Relaxed structures: CrAs2

In CrAs2, one As atom in 24 was replaced by S, Ge or Se. All runs used one cell of 36 atoms, in which the atoms and the lattice relaxed.

S substituting for As in CrAs2 (Pnn2), 1 in 24, spin-polarized, relaxed in r2SCAN:
36
Lattice="-5.3653 -6.3348 -0.0009 -5.371 6.3401 0.0005 5.3679 -0.0036 -9.3855" pbc="T T T"
As 0.912 -3.972 -9.363
As -0.928 -2.375 -9.342
Cr -2.765 -3.2 -7.786
As -3.599 -0.796 -7.824
As 1.783 -0.808 -7.818
As -1.766 0.799 -7.833
As 3.598 0.795 -7.816
Cr -2.664 3.162 -7.823
As -0.912 -2.335 -6.257
Cr -5.356 0.004 -6.263
Cr 0.031 0.063 -6.264
As -4.456 2.38 -6.255
S 0.919 2.435 -6.254
As -0.898 3.96 -6.255
Cr -2.762 -3.196 -4.732
As -3.599 -0.795 -4.685
As 1.784 -0.808 -4.7
As -7.137 0.803 -4.694
As -1.765 0.798 -4.678
Cr -2.665 3.162 -4.698
As -0.928 -2.375 -3.169
As -4.46 -3.98 -3.051
As -6.266 -2.368 -3.116
Cr -5.368 0.003 -3.133
Cr 0.005 -0.015 -3.134
As -4.458 2.368 -3.144
Cr -2.676 -3.165 -1.565
As -8.959 -0.8 -1.559
As -3.595 -0.805 -1.564
As -7.138 0.805 -1.561
As -1.771 0.8 -1.562
Cr -2.677 3.172 -1.569
As -4.465 2.353 -0.077
Cr -5.364 -0.006 -0.005
Cr 0.001 0 -0.007
As -6.268 3.968 -0.008

Ge substituting for As in CrAs2 (Pnn2), 1 in 24, spin-polarized, relaxed in r2SCAN:
36
Lattice="-5.4607 -6.3859 0.0013 -5.4415 6.3692 -0.0024 5.4501 0.0109 -9.1979" pbc="T T T"
As 0.912 2.399 -9.073
As 1.805 -0.786 -7.66
As 3.649 0.826 -7.656
Cr -2.726 3.203 -7.679
Cr -2.664 -3.155 -7.641
As -3.643 -0.806 -7.65
As -1.805 0.808 -7.65
Ge 0.839 2.339 -6.245
As -0.871 -2.397 -6.11
Cr -5.459 -0.008 -6.138
Cr -0.012 -0.037 -6.14
As -4.505 2.357 -6.119
As -0.935 4.017 -6.125
Cr -2.738 -3.204 -4.626
As -3.65 -0.811 -4.6
As 1.8 -0.797 -4.593
As -7.262 0.788 -4.598
As -1.803 0.802 -4.607
Cr -2.718 3.193 -4.599
As -4.56 -4.004 -3.117
As -0.886 -2.379 -3.061
Cr -5.454 -0.005 -3.073
Cr -0.006 0.008 -3.075
As -4.52 2.364 -3.068
As -6.38 -2.387 -3.043
Cr -2.737 -3.2 -1.575
As -9.102 -0.814 -1.531
As -3.647 -0.809 -1.533
As -7.258 0.792 -1.531
As -1.808 0.798 -1.526
Cr -2.748 3.172 -1.508
Cr -5.458 -6.383 -0.002
As -4.524 -4.002 -0.016
As -6.346 -2.382 -0.005
Cr -5.45 -0.002 -0.003
As -6.375 4 -0.011

Ge substituting for As in CrAs2 (Pnn2), 1 in 24, spin-polarized, relaxed in PBEsol:
36
Lattice="-5.436 -6.2744 0.0022 -5.4131 6.2548 -0.0018 5.4248 0.0127 -8.8526" pbc="T T T"
As -0.913 -2.304 -8.837
As 0.93 2.337 -8.763
Cr -2.676 -3.114 -7.375
As -3.651 -0.821 -7.368
As 1.773 -0.796 -7.371
As -1.773 0.814 -7.366
As 3.654 0.832 -7.367
Cr -2.711 3.138 -7.392
Ge 0.876 2.277 -5.952
As -0.892 -2.348 -5.901
Cr -5.428 -0.016 -5.909
Cr -0.02 -0.045 -5.913
As -4.456 2.283 -5.892
As -0.953 3.96 -5.891
Cr -2.706 -3.138 -4.444
As -3.654 -0.82 -4.426
As 1.767 -0.803 -4.423
As -7.2 0.796 -4.426
As -1.77 0.812 -4.432
Cr -2.71 3.133 -4.419
As -4.512 -3.951 -3.006
Cr -5.426 -0.005 -2.957
Cr -0.003 0.011 -2.96
As -6.374 -2.317 -2.935
As -0.913 -2.309 -2.947
As -4.476 2.303 -2.931
Cr -2.724 -3.138 -1.515
As -9.08 -0.822 -1.471
As -3.654 -0.815 -1.474
As -7.198 0.802 -1.474
As -1.773 0.81 -1.468
Cr -2.716 3.127 -1.451
As -4.48 -3.956 -0.015
Cr -5.423 0.002 -0.005
Cr 0 0.004 -0.005
As -6.372 3.953 -0.005

Se substituting for As in CrAs2 (Pnn2), 1 in 24, spin-polarized, relaxed in r2SCAN:
36
Lattice="-5.3874 -6.3559 -0.0011 -5.3786 6.3484 0.0007 5.3826 0.0025 -9.4073" pbc="T T T"
As 0.911 -3.985 -9.396
As -0.918 -2.376 -9.398
Cr -2.726 -3.194 -7.852
As -1.775 0.792 -7.85
As -3.608 -0.802 -7.846
As 1.782 -0.807 -7.843
As 3.61 0.798 -7.842
Cr -2.681 3.165 -7.849
As -0.918 -2.368 -6.273
Cr -5.374 0.007 -6.277
Cr 0.004 -0.001 -6.278
As -4.465 2.376 -6.27
Se 0.91 2.416 -6.269
As -0.968 4.025 -6.269
Cr -2.722 -3.189 -4.698
As -3.608 -0.801 -4.693
As 1.784 -0.806 -4.702
As -7.155 0.795 -4.697
As -1.773 0.793 -4.69
Cr -2.684 3.166 -4.701
As -4.469 -3.989 -3.053
As -6.289 -2.381 -3.129
As -0.918 -2.374 -3.14
Cr -5.383 -0.007 -3.138
Cr 0.006 -0.008 -3.136
As -4.467 2.364 -3.138
Cr -2.683 -3.174 -1.562
As -8.983 -0.81 -1.562
As -3.603 -0.807 -1.568
As -7.157 0.798 -1.564
As -1.775 0.799 -1.567
Cr -2.677 3.178 -1.579
As -4.468 2.358 -0.081
Cr -5.378 -0.009 -0.01
Cr 0.001 -0.002 -0.009
As -6.283 3.972 -0.003

Se substituting for As in CrAs2 (Pnn2), 1 in 24, spin-polarized, relaxed in PBEsol:
36
Lattice="-5.3712 -6.2489 -0.0024 -5.3755 6.2527 0.0014 5.3726 -0.0047 -8.9727" pbc="T T T"
As 0.938 -3.946 -8.959
As -0.938 -2.317 -8.96
As -0.925 3.93 -8.968
Cr -2.716 -3.145 -7.472
As -3.622 -0.816 -7.475
As 1.758 -0.823 -7.483
As -1.751 0.805 -7.483
As 3.625 0.803 -7.479
Cr -2.682 3.116 -7.482
As -0.935 -2.299 -5.978
Cr -5.368 0.011 -5.986
Cr 0.015 0.01 -5.988
As -4.443 2.318 -5.977
Se 0.93 2.35 -5.983
As -1.011 4.015 -5.973
Cr -2.714 -3.141 -4.505
As -3.621 -0.812 -4.485
As 1.76 -0.823 -4.479
As -7.12 0.812 -4.479
As -1.752 0.809 -4.479
Cr -2.682 3.12 -4.494
As -6.297 -2.314 -2.99
As -0.937 -2.316 -2.996
Cr -5.367 -0.002 -2.997
Cr 0 -0.009 -2.995
As -4.434 2.309 -3.003
As -4.438 -3.949 -2.929
Cr -2.676 -3.124 -1.499
As -8.987 -0.813 -1.494
As -3.617 -0.819 -1.494
As -7.123 0.816 -1.494
As -1.75 0.81 -1.493
Cr -2.676 3.126 -1.504
As -4.44 2.298 -0.058
Cr -5.372 -0.005 -0.006
Cr -5.369 6.249 -0.006
